Relaxed surfaces of Fe3Pd4 (C2/m)

Miller indices refer to the conventional cell with roughly a = 8.6 Å, b = 3.8 Å, c = 6.1 Å, beta = 96.7°. A slab's termination, or an adsorbate's site, needn't be the most stable one. Unless it was free, the lattice is the bulk crystal's, which may come from another functional.

A (31-1) slab with H added as an adsorbate (12 Fe, 1 H and 16 Pd atoms, net moment 41.6 μB), relaxed in RPBE with the first 14 atoms held:
29
Lattice="7.2058 0 0 3.4779 6.3609 0 0 0 21.0914" pbc="T T F"
Pd 3.494 2.197 5.915
Pd 6.247 2.997 5.91
Pd 3.911 4.968 5.942
Pd 6.683 5.778 5.914
Fe 5.701 0.348 6.103
Fe 8.7 3.903 6.095
Fe 1.024 1.252 6.179
Pd 5.164 1.811 8.13
Pd 2.508 0.962 8.248
Fe 7.683 2.749 8.186
Fe 3.041 3.589 8.15
Pd 5.543 4.571 8.163
Pd 8.267 5.383 8.18
Fe 3.515 6.351 8.159
Pd 6.766 1.419 10.347
Fe 2.02 2.402 10.422
Pd 4.473 3.353 10.418
Pd 7.189 4.176 10.427
Fe 9.7 5.157 10.433
Fe 5.061 5.986 10.4
Pd 4.102 0.569 10.468
Fe 1.07 1.152 12.421
Fe 3.558 2.034 12.509
Fe 4.051 4.827 12.506
Pd 8.827 3.815 12.626
Pd 5.806 0.192 12.674
Pd 6.065 2.951 12.671
Pd 6.527 5.696 12.714
H 2.526 0.901 13.481

A (31-1) slab with H added as an adsorbate (12 Fe, 1 H and 16 Pd atoms, net moment 41.6 μB), relaxed in RPBE with the first 14 atoms held:
29
Lattice="7.2058 0 0 3.4779 6.3609 0 0 0 21.0914" pbc="T T F"
Pd 3.494 2.197 5.915
Pd 6.247 2.997 5.91
Pd 3.911 4.968 5.942
Pd 6.683 5.778 5.914
Fe 5.701 0.348 6.103
Fe 8.7 3.903 6.095
Fe 1.024 1.252 6.179
Pd 5.164 1.811 8.13
Pd 2.508 0.962 8.248
Fe 7.683 2.749 8.186
Fe 3.041 3.589 8.15
Pd 5.543 4.571 8.163
Pd 8.267 5.383 8.18
Fe 3.515 6.351 8.159
Pd 6.755 1.408 10.336
Fe 2.02 2.375 10.435
Pd 4.475 3.346 10.412
Pd 7.196 4.157 10.432
Fe 9.702 5.137 10.443
Fe 5.06 5.982 10.399
Pd 4.1 0.558 10.46
Fe 1.03 1.121 12.412
Fe 3.563 2.027 12.512
Fe 4.043 4.835 12.489
Pd 8.841 3.771 12.638
Pd 5.757 0.176 12.707
Pd 6.091 2.966 12.711
Pd 6.481 5.727 12.666
H 5.121 1.716 13.534

A (31-1) slab with H added as an adsorbate (12 Fe, 1 H and 16 Pd atoms, net moment 41.7 μB), relaxed in RPBE with the first 14 atoms held:
29
Lattice="7.2058 0 0 3.4779 6.3609 0 0 0 21.0914" pbc="T T F"
Pd 3.494 2.197 5.915
Pd 6.247 2.997 5.91
Pd 3.911 4.968 5.942
Pd 6.683 5.778 5.914
Fe 5.701 0.348 6.103
Fe 8.7 3.903 6.095
Fe 1.024 1.252 6.179
Pd 5.164 1.811 8.13
Pd 2.508 0.962 8.248
Fe 7.683 2.749 8.186
Fe 3.041 3.589 8.15
Pd 5.543 4.571 8.163
Pd 8.267 5.383 8.18
Fe 3.515 6.351 8.159
Pd 6.765 1.413 10.35
Fe 2.014 2.4 10.416
Pd 4.471 3.344 10.416
Pd 7.194 4.163 10.422
Fe 9.698 5.153 10.433
Fe 5.062 5.994 10.414
Pd 4.101 0.566 10.463
Fe 1.056 1.111 12.45
Fe 3.51 1.977 12.512
Fe 4.035 4.817 12.489
Pd 5.773 0.167 12.662
Pd 6.016 2.93 12.676
Pd 8.791 3.795 12.676
Pd 6.505 5.678 12.669
H 2.049 2.202 13.509

A (31-1) slab (12 Fe and 16 Pd atoms, net moment 42 μB), relaxed in RPBE with the first 14 atoms held:
28
Lattice="7.2058 0 0 3.4779 6.3609 0 0 0 21.0914" pbc="T T F"
Pd 3.494 2.197 5.915
Pd 6.247 2.997 5.91
Pd 3.911 4.968 5.942
Pd 6.683 5.778 5.914
Fe 5.701 0.348 6.103
Fe 8.7 3.903 6.095
Fe 1.024 1.252 6.179
Pd 5.164 1.811 8.13
Pd 2.508 0.962 8.248
Fe 7.683 2.749 8.186
Fe 3.041 3.589 8.15
Pd 5.543 4.571 8.163
Pd 8.267 5.383 8.18
Fe 3.515 6.351 8.159
Pd 6.75 1.416 10.345
Fe 2.018 2.387 10.434
Pd 4.472 3.357 10.414
Pd 7.199 4.168 10.432
Fe 9.699 5.155 10.449
Fe 5.057 5.99 10.404
Pd 4.095 0.568 10.465
Fe 1.022 1.132 12.414
Fe 3.558 2.032 12.49
Fe 4.034 4.845 12.493
Pd 5.759 0.185 12.686
Pd 6.052 2.966 12.685
Pd 8.827 3.769 12.657
Pd 6.485 5.75 12.686

A (31-1) slab with O added as an adsorbate (12 Fe, 1 O and 16 Pd atoms, net moment 42 μB), relaxed in RPBE with the first 14 atoms held:
29
Lattice="7.2058 0 0 3.4779 6.3609 0 0 0 21.0914" pbc="T T F"
Pd 3.495 2.198 5.915
Pd 6.247 2.997 5.91
Pd 3.912 4.969 5.942
Pd 6.684 5.779 5.914
Fe 5.702 0.348 6.103
Fe 8.701 3.903 6.095
Fe 1.025 1.252 6.179
Pd 5.164 1.811 8.13
Fe 3.041 3.589 8.15
Pd 2.509 0.962 8.248
Fe 7.683 2.749 8.186
Pd 5.543 4.571 8.164
Pd 8.268 5.383 8.18
Fe 3.516 6.352 8.159
Pd 6.777 1.415 10.353
Pd 4.472 3.342 10.408
Pd 7.185 4.174 10.411
Fe 9.7 5.155 10.409
Fe 5.067 5.99 10.404
Pd 4.098 0.574 10.476
Fe 2.027 2.377 10.462
Fe 1.001 1.095 12.522
Fe 4.024 4.793 12.469
Fe 3.579 2.045 12.57
Pd 6.055 2.92 12.645
Pd 8.791 3.823 12.599
Pd 5.78 0.162 12.657
Pd 6.501 5.621 12.714
O 2.421 1.18 13.721

A (31-1) slab with O added as an adsorbate (12 Fe, 1 O and 16 Pd atoms, net moment 42 μB), relaxed in RPBE with the first 14 atoms held:
29
Lattice="7.2058 0 0 3.4779 6.3609 0 0 0 21.0914" pbc="T T F"
Pd 3.495 2.198 5.915
Pd 6.247 2.997 5.91
Pd 3.912 4.969 5.942
Pd 6.684 5.779 5.914
Fe 5.702 0.348 6.103
Fe 8.701 3.903 6.095
Fe 1.025 1.252 6.179
Pd 5.164 1.811 8.13
Fe 3.041 3.589 8.15
Pd 2.509 0.962 8.248
Fe 7.683 2.749 8.186
Pd 5.543 4.571 8.164
Pd 8.268 5.383 8.18
Fe 3.516 6.352 8.159
Pd 4.108 0.559 10.438
Pd 6.771 1.418 10.363
Fe 2.013 2.39 10.412
Pd 4.454 3.366 10.42
Pd 7.185 4.159 10.405
Fe 5.055 6.002 10.437
Fe 9.686 5.147 10.452
Fe 3.52 1.966 12.46
Fe 1.005 1.136 12.558
Pd 8.77 3.723 12.618
Fe 4.017 4.773 12.592
Pd 6.509 5.698 12.636
Pd 5.637 0.189 12.706
Pd 5.996 2.962 12.665
O 3.824 6.213 13.746

A (31-1) slab with CO added as an adsorbate (1 C, 12 Fe, 1 O and 16 Pd atoms, net moment 40.8 μB), relaxed in RPBE with the first 14 atoms held:
30
Lattice="7.2058 0 0 3.4779 6.3609 0 0 0 21.0914" pbc="T T F"
Pd 3.495 2.198 5.915
Pd 6.247 2.997 5.91
Pd 3.912 4.969 5.942
Pd 6.684 5.779 5.914
Fe 5.702 0.348 6.103
Fe 8.701 3.903 6.095
Fe 1.025 1.252 6.179
Pd 5.164 1.811 8.13
Fe 3.041 3.589 8.15
Pd 2.509 0.962 8.248
Fe 7.683 2.749 8.186
Pd 5.543 4.571 8.164
Pd 8.268 5.383 8.18
Fe 3.516 6.352 8.159
Pd 6.777 1.413 10.343
Fe 2.029 2.399 10.423
Pd 4.475 3.336 10.42
Pd 7.2 4.168 10.421
Fe 9.704 5.159 10.428
Fe 5.077 5.987 10.409
Pd 4.109 0.573 10.469
Fe 1.096 1.145 12.422
Fe 3.501 1.98 12.54
Fe 4.049 4.812 12.48
Pd 8.805 3.82 12.626
Pd 5.811 0.181 12.665
Pd 6.051 2.935 12.66
Pd 6.52 5.674 12.678
C 2.843 1.867 14.224
O 2.532 1.805 15.352

A (31-1) slab with CO added as an adsorbate (1 C, 12 Fe, 1 O and 16 Pd atoms, net moment 41.1 μB), relaxed in RPBE with the first 14 atoms held:
30
Lattice="7.2058 0 0 3.4779 6.3609 0 0 0 21.0914" pbc="T T F"
Pd 3.495 2.198 5.915
Pd 6.247 2.997 5.91
Pd 3.912 4.969 5.942
Pd 6.684 5.779 5.914
Fe 5.702 0.348 6.103
Fe 8.701 3.903 6.095
Fe 1.025 1.252 6.179
Pd 5.164 1.811 8.13
Fe 3.041 3.589 8.15
Pd 2.509 0.962 8.248
Fe 7.683 2.749 8.186
Pd 5.543 4.571 8.164
Pd 8.268 5.383 8.18
Fe 3.516 6.352 8.159
Pd 6.754 1.414 10.353
Fe 2.006 2.372 10.425
Pd 4.456 3.36 10.413
Pd 7.189 4.16 10.419
Fe 5.062 5.982 10.409
Pd 4.104 0.564 10.459
Fe 9.689 5.143 10.467
Fe 0.989 1.033 12.477
Fe 3.527 2.017 12.474
Fe 4.025 4.865 12.549
Pd 8.784 3.705 12.639
Pd 5.69 0.172 12.743
Pd 6.017 2.956 12.661
Pd 6.503 5.719 12.663
C 3.401 5.696 14.12
O 3.356 5.895 15.285

A (31-1) slab with CO added as an adsorbate (1 C, 12 Fe, 1 O and 16 Pd atoms, net moment 40.9 μB), relaxed in RPBE with the first 14 atoms held:
30
Lattice="7.2058 0 0 3.4779 6.3609 0 0 0 21.0914" pbc="T T F"
Pd 3.495 2.198 5.915
Pd 6.247 2.997 5.91
Pd 3.912 4.969 5.942
Pd 6.684 5.779 5.914
Fe 5.702 0.348 6.103
Fe 8.701 3.903 6.095
Fe 1.025 1.252 6.179
Pd 5.164 1.811 8.13
Fe 3.041 3.589 8.15
Pd 2.509 0.962 8.248
Fe 7.683 2.749 8.186
Pd 5.543 4.571 8.164
Pd 8.268 5.383 8.18
Fe 3.516 6.352 8.159
Pd 6.764 1.411 10.346
Fe 2.013 2.404 10.42
Pd 4.465 3.337 10.411
Pd 7.2 4.161 10.428
Fe 9.693 5.156 10.433
Fe 5.069 5.992 10.406
Pd 4.101 0.569 10.47
Fe 1.066 1.112 12.423
Fe 3.466 1.979 12.54
Fe 4.021 4.809 12.461
Pd 5.769 0.164 12.664
Pd 6.007 2.92 12.662
Pd 8.756 3.792 12.709
Pd 6.493 5.666 12.666
C 2.459 2.337 14.083
O 2.175 2.3 15.231

A (31-1) slab with S added as an adsorbate (12 Fe, 16 Pd and 1 S atoms, net moment 41.7 μB), relaxed in RPBE with the first 14 atoms held:
29
Lattice="7.2058 0 0 3.4779 6.3609 0 0 0 21.0914" pbc="T T F"
Pd 3.495 2.198 5.915
Pd 6.247 2.997 5.91
Pd 3.912 4.969 5.942
Pd 6.684 5.779 5.914
Fe 5.702 0.348 6.103
Fe 8.701 3.903 6.095
Fe 1.025 1.252 6.179
Pd 5.164 1.811 8.13
Fe 3.041 3.589 8.15
Pd 2.509 0.962 8.248
Fe 7.683 2.749 8.186
Pd 5.543 4.571 8.164
Pd 8.268 5.383 8.18
Fe 3.516 6.352 8.159
Pd 6.767 1.421 10.342
Fe 2.025 2.386 10.446
Pd 4.481 3.349 10.401
Pd 7.195 4.183 10.432
Fe 9.702 5.152 10.422
Fe 5.062 5.988 10.401
Pd 4.089 0.572 10.469
Fe 0.961 1.059 12.48
Fe 3.616 2.056 12.53
Fe 4.041 4.793 12.488
Pd 8.817 3.763 12.632
Pd 5.752 0.141 12.656
Pd 6.069 2.918 12.651
Pd 6.514 5.649 12.749
S 2.431 1.129 14.18

A (31-1) slab with S added as an adsorbate (12 Fe, 16 Pd and 1 S atoms, net moment 41.5 μB), relaxed in RPBE with the first 14 atoms held:
29
Lattice="7.2058 0 0 3.4779 6.3609 0 0 0 21.0914" pbc="T T F"
Pd 3.495 2.198 5.915
Pd 6.247 2.997 5.91
Pd 3.912 4.969 5.942
Pd 6.684 5.779 5.914
Fe 5.702 0.348 6.103
Fe 8.701 3.903 6.095
Fe 1.025 1.252 6.179
Pd 5.164 1.811 8.13
Fe 3.041 3.589 8.15
Pd 2.509 0.962 8.248
Fe 7.683 2.749 8.186
Pd 5.543 4.571 8.164
Pd 8.268 5.383 8.18
Fe 3.516 6.352 8.159
Pd 6.757 1.419 10.34
Pd 4.101 0.566 10.445
Fe 2.022 2.396 10.417
Pd 4.469 3.357 10.413
Pd 7.207 4.154 10.443
Fe 5.071 5.998 10.402
Fe 9.695 5.154 10.452
Fe 1.016 1.146 12.419
Fe 3.55 1.961 12.524
Fe 4.082 4.886 12.526
Pd 5.758 0.187 12.662
Pd 6.055 2.943 12.712
Pd 8.764 3.777 12.689
Pd 6.516 5.731 12.658
S 3.475 3.46 14.168
